Relaxed structures from a DFT study of Al on Cu's site at the 1/2⟨110⟩ edge dislocation in Cu (Fm-3m)

They can include metastable forms and reference structures, such as a clean host or a free molecule. Learned potentials proposed many of the starting structures, and made any amorphous part.

The defect in the dipole's cell (AlCu743), relaxed in PBEsol with the first 500 atoms held:
744
Lattice="39.2928 0 0 0.0652 24.6673 2.1821 0 0 8.7284" pbc="T T T"
Cu 5.089 1.185 0.643
Cu 7.713 1.241 0.63
Cu 12.999 1.242 0.629
Cu 15.63 1.194 0.639
Cu 10.354 1.254 0.627
Cu 18.799 7.198 0.646
Cu 26.096 0.787 0.714
Cu 28.706 0.751 0.716
Cu 31.32 0.75 0.717
Cu 33.928 0.782 0.716
Cu 23.487 0.863 0.704
Cu 36.534 0.855 0.705
Cu 20.872 0.974 0.684
Cu 39.145 0.963 0.687
Cu 2.47 1.083 0.664
Cu 18.251 1.096 0.66
Cu 4.413 7.314 0.707
Cu 16.393 7.328 0.745
Cu 6.801 7.376 0.841
Cu 14.007 7.36 0.882
Cu 9.194 7.347 0.952
Cu 11.606 7.337 0.968
Cu 11.69 3.262 1.247
Cu 1.09 3.043 1.344
Cu 19.637 3.057 1.338
Cu 3.714 3.163 1.313
Cu 6.355 3.248 1.277
Cu 14.358 3.248 1.267
Cu 17.007 3.177 1.303
Cu 9.016 3.266 1.251
Cu 35.009 8.998 1.342
Cu 27.433 2.8 1.384
Cu 30.016 2.782 1.385
Cu 32.599 2.797 1.386
Cu 35.184 2.846 1.381
Cu 22.25 2.94 1.364
Cu 24.846 2.852 1.379
Cu 37.776 2.931 1.367
Cu 37.483 9.075 1.36
Cu 0.648 9.191 1.385
Cu 3.089 9.328 1.43
Cu 37.361 15.303 1.44
Cu 5.526 9.432 1.498
Cu 15.269 9.433 1.52
Cu 0.508 15.44 1.487
Cu 2.964 15.559 1.514
Cu 5.437 15.64 1.531
Cu 7.921 15.679 1.546
Cu 12.893 15.679 1.548
Cu 10.399 9.442 1.607
Cu 12.832 9.444 1.587
Cu 7.966 9.455 1.571
Cu 10.407 15.689 1.554
Cu 10.356 5.27 1.825
Cu 13.034 5.269 1.841
Cu 4.961 5.233 1.935
Cu 15.742 5.24 1.909
Cu 7.671 5.276 1.856
Cu 21.044 5.02 2.031
Cu 38.989 5.01 2.039
Cu 2.3 5.124 2.001
Cu 18.425 5.138 1.986
Cu 28.745 4.833 2.072
Cu 31.298 4.831 2.073
Cu 23.625 4.925 2.056
Cu 26.189 4.862 2.068
Cu 33.853 4.858 2.071
Cu 36.414 4.918 2.061
Cu 36.209 11.102 2.103
Cu 38.665 11.208 2.132
Cu 1.818 11.341 2.164
Cu 4.266 11.46 2.203
Cu 6.72 11.522 2.248
Cu 36.041 17.319 2.158
Cu 38.456 17.451 2.243
Cu 32.718 23.4 2.246
Cu 35.344 23.451 2.234
Cu 37.963 23.549 2.213
Cu 1.288 23.669 2.191
Cu 19.561 23.681 2.189
Cu 3.9 23.779 2.171
Cu 16.947 23.789 2.17
Cu 6.506 23.856 2.16
Cu 9.114 23.892 2.158
Cu 11.727 23.894 2.159
Cu 14.338 23.862 2.16
Cu 9.175 11.532 2.286
Cu 11.625 11.528 2.291
Cu 14.078 11.518 2.26
Cu 1.626 17.575 2.27
Cu 4.123 17.67 2.273
Cu 6.636 17.729 2.274
Cu 14.188 17.732 2.275
Cu 9.154 17.755 2.276
Cu 11.671 17.755 2.277
Cu 3.779 1.138 2.835
Cu 6.399 1.22 2.817
Cu 14.316 1.224 2.814
Cu 16.941 1.15 2.831
Cu 9.031 1.251 2.81
Cu 11.678 1.251 2.809
Cu 32.547 6.896 2.782
Cu 35.064 6.934 2.784
Cu 37.572 7.008 2.784
Cu 0.765 7.115 2.794
Cu 3.209 7.248 2.841
Cu 30.013 0.746 2.898
Cu 24.791 0.82 2.893
Cu 27.4 0.765 2.898
Cu 32.625 0.761 2.899
Cu 35.231 0.814 2.894
Cu 22.18 0.915 2.877
Cu 37.838 0.906 2.879
Cu 1.16 1.023 2.858
Cu 19.562 1.036 2.854
Cu 17.591 7.269 2.869
Cu 37.408 13.226 2.871
Cu 0.561 13.357 2.907
Cu 3.01 13.484 2.937
Cu 5.608 7.36 2.953
Cu 15.2 7.36 2.996
Cu 5.47 13.57 2.965
Cu 7.936 13.607 2.993
Cu 10.403 13.612 3.007
Cu 12.869 13.604 2.997
Cu 0.148 19.567 3.039
Cu 2.738 19.674 3.008
Cu 5.306 19.753 2.991
Cu 7.864 19.8 2.985
Cu 10.417 19.815 2.985
Cu 12.971 19.803 2.987
Cu 15.529 19.76 2.993
Cu 12.81 7.347 3.118
Cu 7.995 7.365 3.088
Cu 36.807 19.45 3.092
Cu 10.399 7.336 3.155
Cu 7.683 3.263 3.444
Cu 10.353 3.264 3.428
Cu 13.026 3.259 3.437
Cu 20.946 2.996 3.534
Cu 39.077 2.984 3.539
Cu 2.4 3.104 3.512
Cu 18.324 3.12 3.504
Cu 5.032 3.214 3.477
Cu 15.685 3.222 3.467
Cu 33.767 8.975 3.517
Cu 36.248 9.031 3.533
Cu 26.14 2.821 3.565
Cu 28.725 2.787 3.567
Cu 31.308 2.786 3.568
Cu 33.891 2.817 3.567
Cu 23.549 2.892 3.555
Cu 36.479 2.884 3.558
Cu 38.715 9.129 3.553
Cu 1.87 9.259 3.587
Cu 4.307 9.389 3.643
Cu 36.143 15.245 3.589
Cu 38.58 15.371 3.648
Cu 14.05 9.445 3.74
Cu 16.489 9.4 3.664
Cu 6.747 9.452 3.719
Cu 1.733 15.503 3.684
Cu 4.199 15.605 3.705
Cu 6.678 15.664 3.721
Cu 9.164 15.687 3.733
Cu 11.65 15.686 3.735
Cu 14.135 15.665 3.723
Cu 38.032 21.527 3.731
Cu 1.356 21.648 3.703
Cu 3.956 21.751 3.683
Cu 6.545 21.821 3.673
Cu 14.296 21.827 3.674
Cu 16.885 21.76 3.683
Cu 9.128 21.856 3.671
Cu 11.711 21.858 3.672
Cu 9.183 9.448 3.778
Cu 11.615 9.441 3.786
Cu 35.399 21.422 3.766
Cu 9.018 5.274 4.016
Cu 11.693 5.269 4.009
Cu 17.093 5.196 4.133
Cu 6.315 5.265 4.074
Cu 14.385 5.262 4.051
Cu 24.909 4.889 4.246
Cu 35.132 4.884 4.25
Cu 22.338 4.968 4.228
Cu 37.699 4.961 4.234
Cu 0.993 5.065 4.204
Cu 19.741 5.077 4.194
Cu 3.622 5.183 4.154
Cu 27.468 4.844 4.253
Cu 30.021 4.828 4.255
Cu 32.575 4.841 4.255
Cu 34.978 11.068 4.271
Cu 37.438 11.149 4.3
Cu 0.595 11.273 4.329
Cu 5.203 23.822 4.347
Cu 15.642 23.831 4.346
Cu 7.809 23.879 4.34
Cu 10.42 23.897 4.341
Cu 13.033 23.882 4.341
Cu 3.041 11.406 4.365
Cu 5.492 11.499 4.407
Cu 15.305 11.501 4.418
Cu 37.243 17.382 4.391
Cu 0.389 17.517 4.444
Cu 31.399 23.391 4.43
Cu 34.033 23.419 4.424
Cu 36.653 23.495 4.406
Cu 39.272 23.609 4.384
Cu 2.595 23.727 4.363
Cu 18.253 23.739 4.361
Cu 7.948 11.531 4.452
Cu 10.4 11.53 4.475
Cu 12.851 11.526 4.461
Cu 2.872 17.626 4.455
Cu 5.379 17.704 4.455
Cu 7.895 17.745 4.457
Cu 12.93 17.747 4.459
Cu 10.413 17.758 4.459
Cu 20.872 0.974 5.048
Cu 2.47 1.083 5.029
Cu 18.251 1.096 5.024
Cu 5.089 1.185 5.007
Cu 7.713 1.241 4.994
Cu 12.999 1.242 4.993
Cu 15.63 1.194 5.003
Cu 10.354 1.254 4.991
Cu 31.288 6.888 4.963
Cu 33.806 6.911 4.966
Cu 36.32 6.966 4.966
Cu 38.819 7.058 4.969
Cu 1.993 7.179 4.992
Cu 18.799 7.198 5.011
Cu 36.183 13.174 5.033
Cu 26.096 0.787 5.079
Cu 28.706 0.751 5.08
Cu 31.32 0.75 5.081
Cu 33.928 0.782 5.08
Cu 23.487 0.863 5.068
Cu 36.534 0.855 5.07
Cu 39.145 0.963 5.051
Cu 4.413 7.314 5.071
Cu 16.393 7.328 5.109
Cu 38.631 13.289 5.072
Cu 1.784 13.423 5.105
Cu 4.239 13.533 5.133
Cu 6.801 7.376 5.206
Cu 14.007 7.36 5.246
Cu 6.703 13.594 5.162
Cu 9.17 13.612 5.185
Cu 11.636 13.61 5.187
Cu 14.101 13.593 5.167
Cu 38.132 19.508 5.243
Cu 1.447 19.623 5.204
Cu 4.023 19.717 5.18
Cu 6.586 19.781 5.169
Cu 9.141 19.811 5.166
Cu 11.694 19.812 5.167
Cu 14.249 19.785 5.171
Cu 9.194 7.347 5.316
Cu 11.606 7.337 5.332
Cu 35.464 19.403 5.313
Cu 6.355 3.248 5.641
Cu 14.358 3.248 5.632
Cu 9.016 3.266 5.615
Cu 11.69 3.262 5.612
Cu 27.433 2.8 5.749
Cu 35.184 2.846 5.746
Cu 22.25 2.94 5.728
Cu 24.846 2.852 5.743
Cu 37.776 2.931 5.731
Cu 1.09 3.043 5.708
Cu 19.637 3.057 5.702
Cu 3.714 3.163 5.677
Cu 17.007 3.177 5.668
Cu 35.009 8.998 5.707
Cu 37.483 9.075 5.724
Cu 30.016 2.782 5.75
Cu 32.599 2.797 5.75
Cu 0.648 9.191 5.75
Cu 3.089 9.328 5.794
Cu 37.361 15.303 5.804
Cu 5.526 9.432 5.862
Cu 15.269 9.433 5.884
Cu 7.966 9.455 5.936
Cu 0.508 15.44 5.851
Cu 2.964 15.559 5.878
Cu 5.437 15.64 5.896
Cu 7.921 15.679 5.91
Cu 10.407 15.689 5.918
Cu 12.893 15.679 5.912
Cu 36.717 21.469 5.93
Cu 39.343 21.589 5.898
Cu 2.658 21.703 5.874
Cu 5.251 21.791 5.859
Cu 7.837 21.843 5.854
Cu 13.003 21.847 5.855
Cu 15.589 21.798 5.86
Cu 10.42 21.861 5.854
Cu 10.399 9.442 5.971
Cu 12.832 9.444 5.951
Cu 34.075 21.391 5.966
Cu 7.671 5.276 6.22
Cu 10.356 5.27 6.189
Cu 13.034 5.268 6.205
Cu 18.425 5.138 6.35
Cu 4.961 5.233 6.299
Cu 15.742 5.24 6.273
Cu 28.745 4.833 6.436
Cu 31.298 4.831 6.437
Cu 23.625 4.925 6.421
Cu 26.189 4.862 6.432
Cu 33.853 4.858 6.435
Cu 36.414 4.918 6.425
Cu 21.044 5.02 6.395
Cu 38.989 5.01 6.403
Cu 2.3 5.124 6.365
Cu 36.209 11.102 6.468
Cu 38.665 11.208 6.496
Cu 1.818 11.341 6.528
Cu 36.041 17.319 6.522
Cu 3.9 23.779 6.536
Cu 16.947 23.789 6.534
Cu 6.506 23.856 6.524
Cu 9.114 23.892 6.523
Cu 11.727 23.894 6.523
Cu 14.338 23.862 6.525
Cu 4.266 11.46 6.567
Cu 6.72 11.522 6.612
Cu 9.175 11.532 6.65
Cu 14.078 11.518 6.624
Cu 38.456 17.451 6.607
Cu 1.626 17.575 6.634
Cu 4.123 17.67 6.637
Cu 6.636 17.729 6.638
Cu 14.188 17.732 6.639
Cu 9.154 17.755 6.641
Cu 11.671 17.755 6.642
Cu 32.718 23.4 6.61
Cu 35.344 23.451 6.598
Cu 37.963 23.549 6.577
Cu 1.288 23.669 6.555
Cu 19.561 23.681 6.553
Cu 11.625 11.528 6.655
Cu 32.547 6.896 7.146
Cu 35.064 6.934 7.148
Cu 37.572 7.008 7.148
Cu 22.18 0.915 7.241
Cu 37.838 0.906 7.243
Cu 1.16 1.023 7.222
Cu 19.562 1.036 7.218
Cu 3.779 1.138 7.199
Cu 6.399 1.22 7.181
Cu 14.316 1.224 7.178
Cu 16.941 1.15 7.195
Cu 9.031 1.251 7.173
Cu 11.678 1.251 7.173
Cu 0.765 7.115 7.157
Cu 3.209 7.248 7.204
Cu 17.591 7.269 7.233
Cu 37.408 13.226 7.235
Cu 30.013 0.746 7.262
Cu 24.791 0.82 7.256
Cu 27.4 0.765 7.262
Cu 32.625 0.761 7.263
Cu 35.231 0.814 7.258
Cu 5.608 7.36 7.316
Cu 0.561 13.357 7.271
Cu 3.01 13.484 7.302
Cu 5.47 13.57 7.33
Cu 7.864 19.8 7.349
Cu 10.417 19.815 7.349
Cu 15.2 7.36 7.36
Cu 7.936 13.607 7.357
Cu 10.403 13.612 7.371
Cu 12.869 13.604 7.362
Cu 0.148 19.567 7.403
Cu 2.738 19.674 7.372
Cu 5.306 19.753 7.355
Cu 12.971 19.803 7.351
Cu 15.529 19.76 7.357
Cu 10.399 7.336 7.519
Cu 12.809 7.347 7.482
Cu 7.995 7.365 7.452
Cu 36.807 19.45 7.456
Cu 5.032 3.214 7.841
Cu 15.685 3.222 7.83
Cu 7.683 3.263 7.808
Cu 10.353 3.264 7.792
Cu 13.026 3.259 7.801
Cu 26.14 2.821 7.929
Cu 28.725 2.787 7.931
Cu 31.308 2.786 7.932
Cu 33.891 2.817 7.931
Cu 23.549 2.892 7.919
Cu 36.479 2.884 7.921
Cu 20.946 2.996 7.898
Cu 39.077 2.984 7.902
Cu 2.4 3.104 7.875
Cu 18.324 3.12 7.868
Cu 33.767 8.975 7.881
Cu 36.248 9.031 7.896
Cu 38.715 9.129 7.917
Cu 1.87 9.259 7.951
Cu 4.307 9.389 8.007
Cu 16.489 9.4 8.028
Cu 36.143 15.245 7.954
Cu 38.58 15.371 8.013
Cu 1.733 15.503 8.049
Cu 3.956 21.751 8.048
Cu 6.545 21.821 8.037
Cu 14.296 21.827 8.038
Cu 16.885 21.76 8.048
Cu 9.128 21.856 8.036
Cu 11.711 21.858 8.036
Cu 9.183 9.448 8.142
Cu 14.05 9.445 8.104
Cu 6.747 9.452 8.083
Cu 4.199 15.605 8.07
Cu 6.678 15.664 8.086
Cu 9.164 15.687 8.098
Cu 11.65 15.686 8.099
Cu 14.135 15.665 8.088
Cu 35.399 21.422 8.13
Cu 38.032 21.527 8.095
Cu 1.356 21.648 8.067
Cu 11.615 9.441 8.15
Cu 6.315 5.265 8.438
Cu 9.018 5.274 8.38
Cu 11.693 5.269 8.373
Cu 14.385 5.262 8.414
Cu 3.622 5.183 8.518
Cu 17.093 5.196 8.497
Cu 27.468 4.844 8.616
Cu 30.021 4.828 8.618
Cu 32.575 4.841 8.619
Cu 24.909 4.889 8.609
Cu 35.132 4.884 8.613
Cu 22.338 4.968 8.592
Cu 37.699 4.961 8.597
Cu 0.993 5.065 8.568
Cu 19.741 5.077 8.558
Cu 34.978 11.068 8.635
Cu 37.438 11.149 8.663
Cu 0.595 11.273 8.693
Cu 3.041 11.406 8.729
Cu 39.272 23.609 8.749
Cu 2.595 23.727 8.727
Cu 18.253 23.739 8.725
Cu 5.203 23.822 8.711
Cu 15.642 23.831 8.711
Cu 7.809 23.879 8.705
Cu 10.42 23.897 8.706
Cu 13.033 23.882 8.706
Cu 5.492 11.499 8.771
Cu 7.948 11.531 8.816
Cu 10.4 11.53 8.839
Cu 12.851 11.526 8.825
Cu 15.305 11.501 8.782
Cu 37.243 17.382 8.756
Cu 0.389 17.517 8.809
Cu 2.872 17.626 8.82
Cu 5.379 17.704 8.82
Cu 7.895 17.745 8.822
Cu 12.93 17.747 8.823
Cu 10.413 17.758 8.824
Cu 31.399 23.391 8.795
Cu 34.033 23.419 8.789
Cu 36.653 23.495 8.771
Cu 31.288 6.888 9.327
Cu 33.806 6.911 9.329
Cu 36.32 6.966 9.33
Cu 38.819 7.058 9.332
Cu 1.993 7.179 9.356
Cu 36.183 13.174 9.398
Cu 38.631 13.289 9.437
Cu 1.784 13.423 9.47
Cu 4.239 13.533 9.498
Cu 6.703 13.594 9.527
Cu 9.17 13.612 9.549
Cu 14.101 13.593 9.532
Cu 4.023 19.717 9.545
Cu 6.586 19.781 9.534
Cu 9.141 19.811 9.531
Cu 11.694 19.812 9.532
Cu 14.249 19.785 9.536
Cu 11.636 13.61 9.552
Cu 38.132 19.508 9.608
Cu 1.447 19.623 9.568
Cu 35.464 19.403 9.677
Cu 2.658 21.703 10.239
Cu 5.251 21.791 10.224
Cu 7.837 21.843 10.218
Cu 13.003 21.847 10.22
Cu 15.589 21.798 10.224
Cu 10.42 21.861 10.219
Cu 34.075 21.391 10.331
Cu 36.717 21.469 10.295
Cu 39.343 21.589 10.263
Cu 25.07 8.998 1.347
Cu 27.552 8.963 1.33
Cu 30.038 8.954 1.322
Cu 32.524 8.962 1.329
Cu 22.599 9.082 1.367
Cu 20.146 9.206 1.397
Cu 17.708 9.345 1.448
Al 25.18 15.221 1.362
Cu 34.925 15.206 1.37
Cu 22.722 15.31 1.435
Cu 20.29 15.45 1.482
Cu 15.373 15.644 1.532
Cu 17.842 15.569 1.511
Cu 28.851 17.308 1.914
Cu 31.262 17.3 1.919
Cu 26.454 17.299 2.005
Cu 33.656 17.269 2.022
Cu 26.346 11.046 2.078
Cu 28.811 11.034 2.054
Cu 31.277 11.031 2.054
Cu 33.744 11.046 2.075
Cu 23.883 11.104 2.109
Cu 21.429 11.219 2.137
Cu 24.049 17.344 2.143
Cu 18.982 11.357 2.171
Cu 16.533 11.468 2.212
Cu 21.641 17.46 2.237
Cu 27.433 23.407 2.247
Cu 30.077 23.391 2.249
Cu 24.803 23.46 2.235
Cu 22.181 23.559 2.214
Cu 19.188 17.586 2.268
Cu 16.697 17.678 2.274
Cu 24.998 6.937 2.785
Cu 27.512 6.898 2.782
Cu 30.029 6.886 2.78
Cu 22.495 7.015 2.788
Cu 20.02 7.13 2.805
Cu 25.142 13.134 2.838
Cu 27.601 13.116 2.785
Cu 30.05 13.115 2.764
Cu 32.502 13.112 2.784
Cu 34.956 13.139 2.828
Cu 22.687 13.232 2.874
Cu 20.242 13.37 2.905
Cu 17.792 13.494 2.938
Cu 15.333 13.572 2.97
Cu 20.693 19.579 3.046
Cu 18.099 19.686 3.011
Cu 23.335 19.469 3.107
Cu 26.04 19.393 3.185
Cu 28.735 19.377 3.229
Cu 31.41 19.371 3.227
Cu 34.108 19.376 3.174
Cu 23.833 9.037 3.539
Cu 26.31 8.979 3.52
Cu 28.794 8.958 3.507
Cu 31.281 8.956 3.506
Cu 26.409 15.2 3.52
Cu 28.844 15.205 3.458
Cu 31.272 15.198 3.46
Cu 33.705 15.19 3.514
Cu 21.371 9.141 3.562
Cu 18.926 9.277 3.601
Cu 23.952 15.254 3.592
Cu 21.515 15.382 3.642
Cu 19.072 15.515 3.681
Cu 16.611 15.612 3.704
Cu 22.106 21.539 3.736
Cu 19.487 21.66 3.704
Cu 24.746 21.434 3.772
Cu 27.404 21.389 3.801
Cu 30.076 21.381 3.812
Cu 32.746 21.38 3.799
Cu 27.647 17.297 4.131
Cu 30.056 17.31 4.086
Cu 32.461 17.283 4.143
Cu 27.577 11.04 4.247
Cu 30.044 11.032 4.232
Cu 32.511 11.035 4.244
Cu 25.113 11.069 4.28
Cu 22.655 11.158 4.306
Cu 20.205 11.287 4.334
Cu 25.252 17.294 4.252
Cu 34.847 17.278 4.275
Cu 17.758 11.419 4.372
Cu 22.854 17.391 4.377
Cu 20.422 17.528 4.441
Cu 26.116 23.427 4.424
Cu 28.753 23.395 4.43
Cu 23.492 23.505 4.408
Cu 20.87 23.621 4.384
Cu 17.946 17.637 4.455
Cu 15.444 17.71 4.457
Cu 26.254 6.915 4.965
Cu 28.771 6.889 4.963
Cu 23.744 6.973 4.968
Cu 21.253 7.068 4.975
Cu 26.371 13.126 4.992
Cu 28.825 13.117 4.951
Cu 31.275 13.112 4.951
Cu 33.729 13.119 4.987
Cu 23.914 13.181 5.038
Cu 21.464 13.299 5.071
Cu 19.018 13.435 5.103
Cu 16.564 13.54 5.136
Cu 19.39 19.636 5.208
Cu 16.812 19.728 5.183
Cu 24.686 19.414 5.326
Cu 22.006 19.518 5.254
Cu 27.396 19.378 5.395
Cu 30.072 19.375 5.416
Cu 32.754 19.368 5.39
Cu 30.055 15.203 5.634
Cu 25.071 9.002 5.713
Cu 27.552 8.965 5.694
Cu 30.038 8.954 5.686
Cu 32.525 8.961 5.692
Cu 22.599 9.083 5.732
Cu 25.18 15.216 5.726
Cu 27.625 15.199 5.661
Cu 32.486 15.19 5.663
Cu 34.924 15.206 5.735
Cu 20.146 9.206 5.761
Cu 17.707 9.345 5.811
Cu 22.733 15.31 5.795
Cu 20.297 15.449 5.845
Cu 15.374 15.644 5.896
Cu 17.844 15.568 5.875
Cu 23.425 21.477 5.934
Cu 20.795 21.599 5.901
Cu 18.184 21.714 5.875
Cu 26.073 21.402 5.968
Cu 28.739 21.385 5.991
Cu 31.412 21.379 5.991
Cu 28.847 17.307 6.277
Cu 31.259 17.3 6.284
Cu 28.813 11.033 6.418
Cu 31.279 11.03 6.417
Cu 33.745 11.046 6.439
Cu 26.346 11.051 6.444
Cu 26.446 17.285 6.363
Cu 33.654 17.269 6.386
Cu 23.882 11.108 6.475
Cu 21.426 11.217 6.5
Cu 18.98 11.355 6.534
Cu 24.057 17.324 6.496
Cu 16.532 11.468 6.576
Cu 21.648 17.456 6.598
Cu 19.191 17.586 6.633
Cu 16.698 17.678 6.638
Cu 27.432 23.406 6.61
Cu 30.077 23.391 6.613
Cu 24.803 23.458 6.599
Cu 22.182 23.558 6.578
Cu 24.998 6.938 7.149
Cu 27.512 6.898 7.146
Cu 30.03 6.885 7.144
Cu 27.603 13.115 7.147
Cu 30.053 13.112 7.127
Cu 32.502 13.111 7.148
Cu 22.495 7.015 7.152
Cu 20.019 7.128 7.169
Cu 25.142 13.141 7.193
Cu 34.957 13.138 7.192
Cu 22.684 13.231 7.234
Cu 20.238 13.366 7.269
Cu 17.791 13.493 7.301
Cu 15.333 13.572 7.333
Cu 20.695 19.577 7.409
Cu 18.099 19.685 7.375
Cu 26.05 19.393 7.544
Cu 34.109 19.375 7.537
Cu 23.342 19.456 7.467
Cu 28.739 19.378 7.593
Cu 31.41 19.37 7.591
Cu 28.842 15.201 7.822
Cu 31.271 15.196 7.823
Cu 23.833 9.036 7.903
Cu 26.311 8.978 7.884
Cu 28.796 8.955 7.87
Cu 31.281 8.955 7.87
Cu 21.369 9.138 7.926
Cu 26.407 15.202 7.861
Cu 33.705 15.189 7.878
Cu 23.95 15.252 7.933
Cu 18.925 9.277 7.965
Cu 21.514 15.376 8.005
Cu 19.072 15.513 8.044
Cu 16.611 15.612 8.068
Cu 24.747 21.432 8.134
Cu 22.11 21.534 8.098
Cu 19.488 21.659 8.068
Cu 27.405 21.391 8.165
Cu 30.076 21.382 8.177
Cu 32.746 21.379 8.163
Cu 30.053 17.308 8.45
Cu 27.644 17.299 8.491
Cu 32.461 17.282 8.507
Cu 27.582 11.034 8.609
Cu 30.046 11.03 8.596
Cu 32.512 11.034 8.609
Cu 25.113 11.069 8.641
Cu 25.251 17.306 8.605
Cu 34.847 17.278 8.638
Cu 22.65 11.152 8.668
Cu 20.203 11.285 8.699
Cu 17.757 11.419 8.736
Cu 22.856 17.386 8.74
Cu 20.871 23.619 8.747
Cu 20.425 17.524 8.803
Cu 17.947 17.636 8.818
Cu 15.444 17.709 8.821
Cu 26.116 23.427 8.788
Cu 28.753 23.396 8.795
Cu 23.492 23.504 8.771
Cu 26.255 6.913 9.329
Cu 28.771 6.889 9.327
Cu 23.744 6.971 9.332
Cu 21.253 7.068 9.339
Cu 26.378 13.113 9.348
Cu 28.83 13.113 9.313
Cu 31.277 13.111 9.316
Cu 33.729 13.119 9.351
Cu 23.907 13.17 9.395
Cu 21.459 13.296 9.434
Cu 19.016 13.435 9.468
Cu 16.563 13.54 9.499
Cu 16.812 19.727 9.547
Cu 22.011 19.516 9.617
Cu 19.393 19.634 9.572
Cu 24.689 19.421 9.691
Cu 27.396 19.383 9.758
Cu 30.074 19.375 9.78
Cu 32.755 19.368 9.753
Cu 27.634 15.2 10.022
Cu 30.062 15.202 9.998
Cu 32.489 15.19 10.028
Cu 18.185 21.714 10.238
Cu 26.074 21.406 10.335
Cu 23.425 21.48 10.299
Cu 20.796 21.598 10.264
Cu 28.74 21.385 10.356
Cu 31.413 21.379 10.355
